Relaxed structures: Im-3m Mo(110) on C2/m Ga2O3(100)

8 cells of Mo(110) on 3 of Ga2O3(100), with [001] along [010]; the film is strained by −2.2% and −3.5% in the plane and +1.9% along its normal. The learned potential PET-MAD placed the film on the substrate, for up to three pairs of terminations. DFT then relaxed up to 6 Å on each side of the interface, with the rest of the substrate held and the rest of the film rigid, and the same atoms of each slab alone.

The interface (Ga48Mo48O72), relaxed in r2SCAN+rVV10:
168
Lattice="3.0397 0 0 0 17.4209 0 0 0 50.4" pbc="T T F"
O 1.518 1.219 7.546
O 1.518 7.026 7.546
O 1.518 12.833 7.546
O 1.52 4.522 7.564
O 1.52 10.329 7.564
O 1.52 16.136 7.564
Ga 3.038 5.777 7.823
Ga 3.038 11.584 7.823
Ga 3.038 17.391 7.823
Ga 1.519 2.866 8.424
Ga 1.519 8.673 8.424
Ga 1.519 14.48 8.424
O 3.039 2.854 9.486
O 3.039 8.661 9.486
O 3.039 14.468 9.486
O 0 5.8 9.714
O 0 11.607 9.714
O 0 17.414 9.714
Ga 1.52 5.769 10.728
Ga 1.52 11.575 10.728
Ga 1.52 17.382 10.728
Ga 3.038 2.958 11.434
Ga 3.038 8.765 11.434
Ga 3.038 14.572 11.434
O 1.519 1.573 11.639
O 1.518 4.153 11.569
O 1.519 7.38 11.639
O 1.518 9.96 11.569
O 1.519 13.187 11.639
O 1.518 15.767 11.569
O 0 0.141 13.546
O 0 2.749 13.458
O 0 5.948 13.546
O 0 8.556 13.458
O 0 11.755 13.546
O 0 14.363 13.458
Ga 1.52 1.353 13.626
Ga 1.52 7.16 13.626
Ga 1.52 12.967 13.626
Ga 0 4.341 14.434
Ga 0 10.148 14.434
Ga 0 15.955 14.434
O 1.52 4.299 15.472
O 1.52 10.106 15.472
O 1.52 15.913 15.472
O 1.52 1.485 15.556
O 1.52 7.292 15.556
O 1.52 13.099 15.556
Ga 0 1.442 16.595
Ga 0 7.249 16.595
Ga 0 13.056 16.595
Ga 1.52 4.431 17.403
Ga 1.52 10.237 17.403
Ga 1.52 16.044 17.403
O 0 5.643 17.483
O 0 11.45 17.483
O 0 17.256 17.483
O 0 3.035 17.571
O 0 8.842 17.571
O 0 14.649 17.571
O 1.52 4.206 19.399
O 1.52 10.013 19.399
O 1.52 15.82 19.399
O 1.52 1.599 19.487
O 1.52 7.405 19.487
O 1.52 13.213 19.487
Ga 0 2.811 19.567
Ga 0 8.618 19.567
Ga 0 14.425 19.567
Ga 1.52 5.799 20.375
Ga 1.52 11.606 20.375
Ga 1.52 17.413 20.375
O 0 5.756 21.414
O 0 11.563 21.414
O 0 17.37 21.414
O 0 2.942 21.497
O 0 8.749 21.497
O 0 14.556 21.497
Ga 1.52 2.9 22.536
Ga 1.52 8.707 22.536
Ga 1.52 14.514 22.536
Ga 0 0.081 23.344
Ga 0 5.888 23.344
Ga 0 11.695 23.344
O 1.52 1.293 23.424
O 1.52 7.1 23.424
O 1.52 12.907 23.424
O 1.52 4.492 23.512
O 1.52 10.299 23.512
O 1.52 16.106 23.512
O 0.005 5.678 25.346
O 0.008 11.477 25.342
O 3.025 17.272 25.335
O 3.015 3.04 25.41
O 0.005 8.838 25.421
Ga 1.502 4.253 25.476
Ga 1.523 10.053 25.475
O 0.015 14.64 25.461
Ga 1.53 15.86 25.495
Ga 2.972 1.442 26.314
Ga 0.033 7.253 26.354
Ga 0.041 13.041 26.369
O 1.45 1.42 27.361
O 1.514 4.387 27.38
O 1.554 7.273 27.416
O 1.498 10.178 27.381
O 1.562 12.993 27.433
O 1.53 16.005 27.413
Ga 3.035 4.336 28.4
Ga 3.014 10.15 28.398
Ga 0.011 16.008 28.44
Ga 1.453 1.471 29.307
O 2.933 2.777 29.371
O 0.067 5.899 29.375
Ga 1.557 7.22 29.37
Ga 1.57 13.088 29.379
O 0.078 14.404 29.357
O 2.918 0.129 29.466
O 0.027 8.678 29.522
O 0.025 11.586 29.571
Mo 0.23 10.126 31.542
Mo 0.271 5.788 31.65
Mo 0.28 14.469 31.65
Mo 0.244 1.411 31.839
Mo 1.813 3.638 31.796
Mo 1.828 16.61 31.801
Mo 1.828 7.991 31.895
Mo 1.837 12.269 31.878
Mo 1.789 1.415 33.986
Mo 0.272 3.617 33.952
Mo 1.805 5.787 33.972
Mo 0.293 7.97 33.996
Mo 1.809 10.129 33.971
Mo 0.294 12.284 33.988
Mo 1.807 14.469 33.97
Mo 0.273 16.636 33.957
Mo 0.29 1.417 36.242
Mo 0.278 5.768 36.243
Mo 0.28 14.486 36.243
Mo 1.804 3.599 36.252
Mo 1.804 7.949 36.264
Mo 0.287 10.128 36.261
Mo 1.806 12.306 36.261
Mo 1.805 16.657 36.253
Mo 1.805 1.417 38.525
Mo 0.285 3.595 38.525
Mo 1.805 5.773 38.525
Mo 0.285 7.95 38.525
Mo 1.805 10.128 38.525
Mo 0.285 12.306 38.525
Mo 1.805 14.483 38.525
Mo 0.285 16.661 38.525
Mo 0.288 1.417 40.79
Mo 1.808 3.595 40.79
Mo 0.288 5.772 40.79
Mo 1.808 7.95 40.79
Mo 0.288 10.128 40.79
Mo 1.808 12.305 40.79
Mo 0.288 14.483 40.79
Mo 1.808 16.66 40.79
Mo 1.808 1.416 42.991
Mo 0.288 3.593 42.991
Mo 1.808 5.771 42.991
Mo 0.288 7.949 42.991
Mo 1.808 10.126 42.991
Mo 0.288 12.304 42.991
Mo 1.808 14.481 42.991
Mo 0.288 16.659 42.991

The strained slab of Im-3m Mo(110) alone (Mo48), relaxed in r2SCAN+rVV10:
48
Lattice="3.0397 0 0 0 17.4209 0 0 0 25.6" pbc="T T F"
Mo 0.366 1.45 7.189
Mo 1.885 3.627 7.189
Mo 0.366 5.806 7.189
Mo 1.886 7.983 7.189
Mo 0.366 10.16 7.19
Mo 1.886 12.338 7.189
Mo 0.366 14.515 7.189
Mo 1.886 16.693 7.19
Mo 1.885 1.45 9.373
Mo 0.365 3.628 9.373
Mo 1.885 5.806 9.373
Mo 0.365 7.983 9.373
Mo 1.885 10.161 9.373
Mo 0.365 12.338 9.373
Mo 1.885 14.516 9.373
Mo 0.365 16.693 9.373
Mo 0.365 1.451 11.649
Mo 1.884 3.628 11.649
Mo 0.365 5.806 11.649
Mo 1.885 7.983 11.649
Mo 0.365 10.161 11.649
Mo 1.884 12.339 11.649
Mo 0.365 14.517 11.649
Mo 1.884 16.694 11.649
Mo 1.884 1.451 13.928
Mo 0.364 3.628 13.928
Mo 1.884 5.806 13.928
Mo 0.364 7.984 13.928
Mo 1.884 10.161 13.928
Mo 0.364 12.339 13.928
Mo 1.884 14.517 13.928
Mo 0.364 16.694 13.928
Mo 0.366 1.451 16.193
Mo 1.886 3.628 16.193
Mo 0.366 5.806 16.193
Mo 1.886 7.984 16.193
Mo 0.366 10.161 16.193
Mo 1.886 12.339 16.193
Mo 0.366 14.516 16.193
Mo 1.886 16.694 16.193
Mo 1.886 1.449 18.395
Mo 0.367 3.627 18.395
Mo 1.886 5.804 18.395
Mo 0.367 7.982 18.395
Mo 1.886 10.16 18.395
Mo 0.367 12.337 18.395
Mo 1.886 14.515 18.395
Mo 0.367 16.692 18.395
